Relaxed surfaces of Gd2TeO2 (I4/mmm)

Miller indices refer to the conventional cell with roughly a = 4.0 Å, c = 12.6 Å. A slab's termination, or an adsorbate's site, needn't be the most stable one. Unless it was free, the lattice is the bulk crystal's, which may come from another functional.

A (001) slab (8 Gd, 8 O and 4 Te atoms), relaxed in r2SCAN with the first 8 atoms held:
20
Lattice="5.6045 0 0 0 5.6045 0 0 0 25.9632" pbc="T T F"
O 1.401 1.401 10.844
O 4.203 1.401 10.844
O 1.401 4.203 10.844
O 4.203 4.203 10.844
Gd 0 0 11.965
Gd 2.802 2.802 11.965
Te 2.802 0 13.999
Te 0 2.802 13.999
Te 0 0 7.65
Te 2.802 2.802 7.65
Gd 2.802 0 9.661
Gd 0 2.802 9.661
Gd 0 0 15.941
Gd 2.802 2.802 15.941
O 1.401 1.401 17.132
O 4.203 1.401 17.132
O 1.401 4.203 17.132
O 4.203 4.203 17.132
Gd 2.802 0 18.163
Gd 0 2.802 18.163
